Relaxed structures: Pm-3m BaZrO3(100) on P42/nmc ZrO2(001)

4 cells of BaZrO3(100) on 5 of ZrO2(001), with [001] along [120]; the film is strained by −4.2% and −4.2% in the plane and +2.5% along its normal. The learned potential PET-MAD placed the film on the substrate, for up to three pairs of terminations. DFT then relaxed up to 6 Å on each side of the interface, with the rest of the substrate held and the rest of the film rigid, and the same atoms of each slab alone.

The interface (20 Ba, 130 O and 55 Zr atoms), relaxed in r2SCAN+rVV10:
205
Lattice="3.5958 7.1917 0 -7.1917 3.5958 0 0 0 53.76" pbc="T T F"
O -5.412 3.603 7.359
O -1.817 3.603 7.359
O 1.779 3.603 7.359
O -1.817 7.199 7.359
O 1.779 7.199 7.359
Zr -1.815 1.804 8.307
Zr -5.41 5.4 8.307
Zr -1.815 5.4 8.307
Zr 1.781 5.4 8.307
Zr -1.815 8.995 8.307
O -3.612 1.808 9.245
O -0.016 1.808 9.245
O -3.612 5.404 9.245
O -0.016 5.404 9.245
O -3.612 9 9.245
O -5.41 3.605 9.976
O -1.815 3.605 9.976
O 1.781 3.605 9.976
O -1.815 7.201 9.976
O 1.781 7.201 9.976
Zr -3.615 3.597 10.947
Zr -0.019 3.597 10.947
Zr -3.615 7.193 10.947
Zr -0.019 7.193 10.947
Zr 3.577 7.193 10.947
O -0.006 1.799 11.952
O -3.602 5.395 11.952
O -0.006 5.395 11.952
O -3.602 8.991 11.952
O -0.006 8.991 11.952
O -5.395 3.596 12.557
O -1.799 3.596 12.557
O 1.796 3.596 12.557
O -1.8 7.192 12.557
O 1.796 7.192 12.557
Zr -1.798 1.798 13.566
Zr -5.394 5.394 13.566
Zr -1.798 5.394 13.566
Zr 1.798 5.394 13.566
Zr -1.798 8.99 13.566
O -3.596 1.798 14.607
O 0 1.798 14.607
O -3.596 5.394 14.607
O 0 5.394 14.607
O -3.596 8.99 14.607
O -5.394 3.596 15.126
O -1.798 3.596 15.126
O 1.798 3.596 15.126
O -1.798 7.192 15.126
O 1.798 7.192 15.126
Zr 0 0 16.167
Zr -3.596 3.596 16.167
Zr 0 3.596 16.167
Zr -3.596 7.192 16.167
Zr 0 7.192 16.167
O -3.596 1.798 17.208
O 0 1.798 17.208
O -3.596 5.394 17.208
O 0 5.394 17.208
O -3.596 8.99 17.208
O -5.394 3.596 17.726
O -1.798 3.596 17.726
O 1.798 3.596 17.726
O -1.798 7.192 17.726
O 1.798 7.192 17.726
Zr -1.798 1.798 18.767
Zr -5.394 5.394 18.767
Zr -1.798 5.394 18.767
Zr 1.798 5.394 18.767
Zr -1.798 8.99 18.767
O 0 1.94 19.74
O -3.609 1.852 19.793
O -3.596 5.394 19.819
O 0.005 5.406 19.766
O -3.584 8.999 19.856
O -1.795 7.2 20.247
O 1.812 7.221 20.334
O -5.443 3.638 20.425
O -1.82 3.644 20.373
O -5.368 7.221 20.385
Zr 0.022 3.576 21.349
Zr -0.03 7.176 21.344
Zr -3.595 3.644 21.368
Zr -3.528 7.181 21.352
Zr -3.65 10.599 21.47
O -0.107 1.732 22.322
O 0.037 5.384 22.289
O -3.635 1.839 22.367
O -3.818 5.441 22.443
O -3.841 8.828 22.512
O -1.751 7.155 22.762
O -1.936 3.723 23.032
O 1.769 7.151 22.968
O -5.678 3.427 23.136
O 1.483 3.502 23.161
Zr -1.855 1.83 23.757
Zr 1.531 5.345 23.943
Zr -5.671 5.269 23.954
Zr -2.121 5.585 24.054
Zr -1.557 8.868 24.217
O -0.283 5.597 24.939
O 0.249 8.589 24.936
O -0.255 1.979 25.007
O -3.999 4.882 24.995
O -2.65 7.321 25.02
O 2.3 5.306 25.779
O -1.951 9.679 26.115
Zr -4.454 4.236 27.046
Zr 0.671 6.04 27.001
Zr -2.835 7.853 27.029
Zr -0.853 2.328 27.119
O -2.658 3.316 27.164
O -1.066 7.024 27.332
O 1.801 7.698 27.334
O 0.098 4.137 27.36
O -6.28 4.965 27.434
O -3.769 6.137 27.376
O -2.899 8.141 29.095
O -4.493 4.011 29.211
Ba -1.839 5.086 29.18
O 0.909 5.942 29.208
Ba 0.018 8.689 29.206
O -0.986 2.426 29.296
Ba -5.476 6.874 29.276
Ba -3.683 10.61 29.319
O -3.384 5.885 31.281
O -0.85 7.198 31.285
Zr -0.971 2.428 31.412
Zr -4.541 4.194 31.375
O -0.39 4.374 31.427
O -6.217 5.377 31.383
Zr 0.823 6.004 31.363
O 1.993 7.668 31.425
Zr -2.778 7.841 31.395
O -4.723 8.406 31.439
O -2.919 2.999 31.461
O -2.169 9.759 31.458
O -0.975 2.416 33.541
O -4.571 4.214 33.541
Ba -1.874 5.113 33.541
O 0.823 6.012 33.541
Ba -5.47 6.911 33.541
O -2.773 7.81 33.541
Ba -0.076 8.709 33.541
Ba -3.672 10.506 33.541
Zr -0.975 2.416 35.69
O -2.773 3.315 35.69
Zr -4.571 4.214 35.69
O -0.076 4.214 35.69
O -6.369 5.113 35.69
O -3.672 6.012 35.69
Zr 0.823 6.012 35.69
O -0.975 6.911 35.69
Zr -2.773 7.81 35.69
O 1.722 7.81 35.69
O -4.571 8.709 35.69
O -1.874 9.607 35.69
O -0.975 2.416 37.839
O -4.571 4.214 37.839
Ba -1.874 5.113 37.839
O 0.823 6.012 37.839
Ba -5.47 6.911 37.839
O -2.773 7.81 37.839
Ba -0.076 8.709 37.839
Ba -3.672 10.506 37.839
Zr -0.975 2.416 39.988
O -2.773 3.315 39.988
Zr -4.571 4.214 39.988
O -0.076 4.214 39.988
O -6.369 5.113 39.988
O -3.672 6.012 39.988
Zr 0.823 6.012 39.988
O -0.975 6.911 39.988
Zr -2.773 7.81 39.988
O 1.722 7.81 39.988
O -4.571 8.709 39.988
O -1.874 9.607 39.988
O -0.975 2.416 42.125
O -4.571 4.214 42.125
Ba -1.875 5.114 42.111
O 0.823 6.012 42.125
Ba -5.471 6.912 42.111
O -2.773 7.81 42.125
Ba -0.077 8.71 42.111
Ba -3.673 10.508 42.111
Zr -0.977 2.416 44.312
O -2.783 3.302 44.293
Zr -4.573 4.214 44.312
O -0.086 4.215 44.296
O -6.379 5.1 44.293
O -3.682 6.013 44.296
Zr 0.821 6.012 44.312
O -0.985 6.898 44.293
Zr -2.775 7.81 44.312
O 1.712 7.811 44.296
O -4.581 8.696 44.293
O -1.884 9.608 44.296
Ba -1.875 5.118 46.33
Ba -5.47 6.916 46.33
Ba -0.076 8.714 46.33
Ba -3.672 10.512 46.33
O -0.978 2.41 46.408
O -4.574 4.208 46.408
O 0.82 6.006 46.408
O -2.776 7.804 46.408

The strained slab of Pm-3m BaZrO3(100) alone (20 Ba, 60 O and 20 Zr atoms), relaxed in r2SCAN+rVV10:
100
Lattice="3.5958 7.1917 0 -7.1917 3.5958 0 0 0 33.6" pbc="T T F"
O -0.219 4.286 7.026
O -3.537 5.945 7.023
O 1.857 7.743 7.026
O -2.016 9.68 7.025
Zr -0.979 2.419 7.268
Zr -4.574 4.217 7.268
Zr 0.819 6.015 7.269
Zr -2.776 7.812 7.268
O -2.842 3.187 7.374
O -6.307 5.246 7.376
O -0.913 7.044 7.377
O -4.64 8.581 7.374
Ba -1.877 5.116 9.232
Ba -3.675 10.51 9.232
O -0.979 2.42 9.325
O -4.574 4.217 9.325
O 0.82 6.014 9.325
Ba -5.473 6.914 9.286
O -2.777 7.813 9.325
Ba -0.079 8.712 9.286
Zr -0.979 2.42 11.495
O -2.613 3.646 11.483
O 0.246 4.055 11.483
Zr -4.574 4.218 11.495
O -6.536 4.789 11.482
Zr 0.819 6.015 11.495
O -4.001 6.178 11.483
O -1.142 6.587 11.482
Zr -2.777 7.813 11.495
O 1.393 7.976 11.483
O -4.411 9.04 11.483
O -1.552 9.449 11.482
O -0.979 2.42 13.636
O -4.575 4.218 13.636
Ba -1.878 5.117 13.636
O 0.819 6.016 13.636
Ba -5.474 6.915 13.636
O -2.777 7.814 13.636
Ba -0.08 8.713 13.636
Ba -3.676 10.51 13.636
Zr -0.979 2.42 15.785
O -2.777 3.319 15.785
Zr -4.575 4.218 15.785
O -0.08 4.218 15.785
O -6.373 5.117 15.785
O -3.676 6.016 15.785
Zr 0.819 6.016 15.785
O -0.979 6.915 15.785
Zr -2.777 7.814 15.785
O 1.718 7.814 15.785
O -4.575 8.713 15.785
O -1.878 9.611 15.785
O -0.979 2.42 17.934
O -4.575 4.218 17.934
Ba -1.878 5.117 17.934
O 0.819 6.016 17.934
Ba -5.474 6.915 17.934
O -2.777 7.814 17.934
Ba -0.08 8.713 17.934
Ba -3.676 10.51 17.934
Zr -0.979 2.42 20.083
O -2.777 3.319 20.083
Zr -4.575 4.218 20.083
O -0.08 4.218 20.083
O -6.373 5.117 20.083
O -3.676 6.016 20.083
Zr 0.819 6.016 20.083
O -0.979 6.915 20.083
Zr -2.777 7.814 20.083
O 1.718 7.814 20.083
O -4.575 8.713 20.083
O -1.878 9.611 20.083
O -0.979 2.42 22.221
O -4.575 4.218 22.221
Ba -1.879 5.119 22.207
O 0.819 6.016 22.221
Ba -5.475 6.916 22.207
O -2.777 7.814 22.221
Ba -0.081 8.714 22.207
Ba -3.677 10.512 22.207
Zr -0.981 2.42 24.408
O -2.787 3.306 24.388
Zr -4.577 4.218 24.408
O -0.09 4.219 24.392
O -6.382 5.104 24.388
O -3.685 6.017 24.392
Zr 0.817 6.016 24.408
O -0.989 6.902 24.388
Zr -2.779 7.814 24.408
O 1.708 7.814 24.392
O -4.585 8.7 24.388
O -1.887 9.613 24.392
Ba -1.878 5.122 26.426
Ba -5.474 6.92 26.426
Ba -0.08 8.718 26.426
Ba -3.676 10.516 26.426
O -0.982 2.414 26.503
O -4.578 4.212 26.503
O 0.816 6.01 26.503
O -2.78 7.808 26.503

The interface (20 Ba, 130 O and 55 Zr atoms), relaxed in r2SCAN+rVV10:
205
Lattice="3.5958 7.1917 0 -7.1917 3.5958 0 0 0 53.76" pbc="T T F"
O -5.412 3.603 7.001
O -1.817 3.603 7.001
O 1.779 3.603 7.001
O -1.817 7.199 7.001
O 1.779 7.199 7.001
Zr -1.815 1.804 7.948
Zr -5.41 5.4 7.948
Zr -1.815 5.4 7.948
Zr 1.781 5.4 7.948
Zr -1.815 8.995 7.948
O -3.612 1.808 8.886
O -0.016 1.808 8.886
O -3.612 5.404 8.886
O -0.016 5.404 8.886
O -3.612 9 8.886
O -5.41 3.605 9.618
O -1.815 3.605 9.618
O 1.781 3.605 9.618
O -1.815 7.201 9.618
O 1.781 7.201 9.618
Zr -3.615 3.597 10.588
Zr -0.019 3.597 10.588
Zr -3.615 7.193 10.588
Zr -0.019 7.193 10.588
Zr 3.577 7.193 10.588
O -0.006 1.799 11.593
O -3.602 5.395 11.593
O -0.006 5.395 11.593
O -3.602 8.991 11.593
O -0.006 8.991 11.593
O -5.395 3.596 12.198
O -1.799 3.596 12.198
O 1.796 3.596 12.198
O -1.8 7.192 12.198
O 1.796 7.192 12.198
Zr -1.798 1.798 13.207
Zr -5.394 5.394 13.207
Zr -1.798 5.394 13.207
Zr 1.798 5.394 13.207
Zr -1.798 8.99 13.207
O -3.596 1.798 14.248
O 0 1.798 14.248
O -3.596 5.394 14.248
O 0 5.394 14.248
O -3.596 8.99 14.248
O -5.394 3.596 14.767
O -1.798 3.596 14.767
O 1.798 3.596 14.767
O -1.798 7.192 14.767
O 1.798 7.192 14.767
Zr 0 0 15.808
Zr -3.596 3.596 15.808
Zr 0 3.596 15.808
Zr -3.596 7.192 15.808
Zr 0 7.192 15.808
O -3.596 1.798 16.849
O 0 1.798 16.849
O -3.596 5.394 16.849
O 0 5.394 16.849
O -3.596 8.99 16.849
O -5.394 3.596 17.367
O -1.798 3.596 17.367
O 1.798 3.596 17.367
O -1.798 7.192 17.367
O 1.798 7.192 17.367
Zr -1.798 1.798 18.408
Zr -5.394 5.394 18.408
Zr -1.798 5.394 18.408
Zr 1.798 5.394 18.408
Zr -1.798 8.99 18.408
O -0.002 1.796 19.423
O -3.596 5.404 19.424
O -0.003 5.4 19.422
O -3.596 8.995 19.418
O -0.001 8.988 19.422
O -5.401 3.607 20.02
O -1.81 3.603 20.03
O 1.787 3.6 20.013
O -1.809 7.197 20.033
O 1.784 7.197 20.023
Zr -0.002 0.039 21.022
Zr -3.599 3.616 21.03
Zr 0.001 3.6 21.023
Zr -3.603 7.176 21.028
Zr -0.001 7.204 21.027
O -0.096 1.823 21.997
O -3.691 5.392 22.006
O -0.077 5.397 22.003
O -3.684 9.001 21.993
O -0.104 9.008 22.005
O -5.551 3.64 22.729
O 1.708 3.578 22.71
O 1.682 7.233 22.733
O -1.919 3.611 22.786
O -1.923 7.172 22.762
Zr 1.731 5.397 23.607
Zr -1.965 9.014 23.627
Zr -1.986 1.814 23.713
Zr -5.502 5.412 23.699
Zr -1.84 5.397 23.738
O -0.148 1.873 24.604
O -3.68 5.329 24.616
O 0.005 5.45 24.607
O -3.722 8.966 24.624
O -0.223 9.031 24.599
O -2.805 1.564 27.42
Ba -0.206 2.476 27.438
O -6.473 3.409 27.419
Ba -3.816 4.267 27.409
O -1.21 5.188 27.402
Ba 1.573 6.069 27.411
O -4.749 6.974 27.41
Ba -2.045 7.894 27.42
Zr -2.898 1.58 29.503
Zr -6.498 3.387 29.508
O -2.406 3.578 29.544
O 0.487 3.925 29.53
O -5.212 4.991 29.542
Zr -1.135 5.188 29.5
O -2.719 6.501 29.523
O 0.174 6.781 29.495
Zr -4.719 6.982 29.506
O -4.196 8.976 29.493
O -1.301 9.275 29.492
O -0.907 1.071 29.568
O -2.918 1.581 31.689
Ba -0.216 2.494 31.737
O -6.495 3.373 31.69
Ba -3.81 4.286 31.743
O -1.123 5.195 31.685
Ba 1.582 6.084 31.722
O -4.713 6.992 31.687
Ba -2.012 7.885 31.736
O -1.115 0.692 33.851
Zr -2.913 1.591 33.851
O -4.711 2.49 33.851
Zr -6.509 3.389 33.851
O -2.014 3.389 33.851
O 0.683 4.288 33.851
O -5.61 5.187 33.851
Zr -1.115 5.187 33.851
O -2.913 6.085 33.851
Zr -4.711 6.984 33.851
O -0.216 6.984 33.851
O -3.812 8.782 33.851
O -2.913 1.591 36
Ba -0.216 2.49 36
O -6.509 3.389 36
Ba -3.812 4.288 36
O -1.115 5.187 36
Ba 1.582 6.085 36
O -4.711 6.984 36
Ba -2.014 7.883 36
O -1.115 0.692 38.149
Zr -2.913 1.591 38.149
O -4.711 2.49 38.149
Zr -6.509 3.389 38.149
O -2.014 3.389 38.149
O 0.683 4.288 38.149
O -5.61 5.187 38.149
Zr -1.115 5.187 38.149
O -2.913 6.085 38.149
Zr -4.711 6.984 38.149
O -0.216 6.984 38.149
O -3.812 8.782 38.149
O -2.913 1.591 40.298
Ba -0.216 2.49 40.298
O -6.509 3.389 40.298
Ba -3.812 4.288 40.298
O -1.115 5.187 40.298
Ba 1.582 6.085 40.298
O -4.711 6.984 40.298
Ba -2.014 7.883 40.298
O -1.112 0.694 42.435
Zr -2.914 1.591 42.43
O -4.708 2.492 42.435
Zr -6.51 3.389 42.43
O -2.005 3.386 42.436
O 0.686 4.29 42.435
O -5.601 5.184 42.436
Zr -1.116 5.187 42.43
O -2.91 6.088 42.435
Zr -4.712 6.985 42.43
O -0.207 6.982 42.436
O -3.803 8.78 42.436
O -2.911 1.592 44.59
Ba -0.218 2.492 44.638
O -6.507 3.389 44.59
Ba -3.813 4.29 44.638
O -1.113 5.187 44.59
Ba 1.58 6.088 44.638
O -4.709 6.985 44.59
Ba -2.015 7.886 44.638
Zr -2.914 1.591 46.631
Zr -6.51 3.389 46.631
Zr -1.116 5.187 46.631
Zr -4.712 6.985 46.631
O -1.113 0.691 46.667
O -4.709 2.489 46.667
O -2.006 3.386 46.706
O 0.685 4.287 46.667
O -5.602 5.184 46.706
O -2.911 6.085 46.667
O -0.208 6.982 46.706
O -3.804 8.78 46.706

The strained slab of Pm-3m BaZrO3(100) alone (20 Ba, 60 O and 20 Zr atoms), relaxed in r2SCAN+rVV10:
100
Lattice="3.5958 7.1917 0 -7.1917 3.5958 0 0 0 33.6" pbc="T T F"
O -2.921 1.594 7.163
Ba -0.227 2.501 7.163
O -6.512 3.397 7.163
Ba -3.822 4.298 7.163
O -1.118 5.194 7.163
Ba 1.574 6.096 7.163
O -4.719 6.988 7.163
Ba -2.023 7.893 7.163
Zr -2.92 1.598 9.249
Zr -6.515 3.396 9.249
Zr -1.121 5.194 9.248
Zr -4.718 6.992 9.248
O -0.92 1.102 9.261
O -2.424 3.597 9.259
O 0.474 3.889 9.262
O -5.21 4.991 9.264
O -2.718 6.496 9.261
O 0.183 6.789 9.264
O -4.222 8.991 9.259
O -1.324 9.283 9.262
O -2.919 1.598 11.431
O -6.515 3.395 11.431
O -1.122 5.193 11.431
O -4.717 6.992 11.431
Ba -0.222 2.496 11.482
Ba -3.818 4.295 11.482
Ba 1.576 6.092 11.482
Ba -2.021 7.89 11.482
O -1.121 0.698 13.595
Zr -2.919 1.597 13.595
O -4.717 2.496 13.595
Zr -6.515 3.395 13.595
O -2.02 3.395 13.595
O 0.677 4.294 13.595
O -5.616 5.193 13.595
Zr -1.121 5.193 13.595
O -2.919 6.092 13.595
Zr -4.717 6.991 13.595
O -0.222 6.991 13.595
O -3.818 8.789 13.595
O -2.919 1.597 15.744
Ba -0.222 2.496 15.744
O -6.515 3.395 15.744
Ba -3.818 4.294 15.744
O -1.121 5.193 15.744
Ba 1.576 6.092 15.744
O -4.717 6.991 15.744
Ba -2.02 7.89 15.744
O -1.121 0.698 17.893
Zr -2.919 1.597 17.893
O -4.717 2.496 17.893
Zr -6.515 3.395 17.893
O -2.02 3.395 17.893
O 0.677 4.294 17.893
O -5.616 5.193 17.893
Zr -1.121 5.193 17.893
O -2.919 6.092 17.893
Zr -4.717 6.991 17.893
O -0.222 6.991 17.893
O -3.818 8.789 17.893
O -2.919 1.597 20.042
Ba -0.222 2.496 20.042
O -6.515 3.395 20.042
Ba -3.818 4.294 20.042
O -1.121 5.193 20.042
Ba 1.576 6.092 20.042
O -4.717 6.991 20.042
Ba -2.02 7.89 20.042
O -1.118 0.701 22.18
Zr -2.92 1.598 22.175
O -4.714 2.499 22.18
Zr -6.516 3.396 22.175
O -2.011 3.393 22.181
O 0.68 4.296 22.18
O -5.607 5.191 22.181
Zr -1.122 5.194 22.175
O -2.916 6.094 22.18
Zr -4.718 6.992 22.175
O -0.213 6.988 22.181
O -3.809 8.786 22.181
O -2.917 1.598 24.335
O -6.513 3.396 24.335
O -1.119 5.194 24.335
O -4.715 6.992 24.335
Ba -0.224 2.498 24.383
Ba -3.82 4.296 24.383
Ba 1.574 6.094 24.383
Ba -2.022 7.892 24.383
O -1.119 0.698 26.411
Zr -2.92 1.598 26.376
O -4.715 2.495 26.411
Zr -6.516 3.396 26.376
O 0.678 4.293 26.411
Zr -1.122 5.194 26.376
O -2.917 6.091 26.411
Zr -4.718 6.992 26.376
O -2.012 3.392 26.45
O -5.608 5.19 26.45
O -0.214 6.988 26.45
O -3.81 8.786 26.45
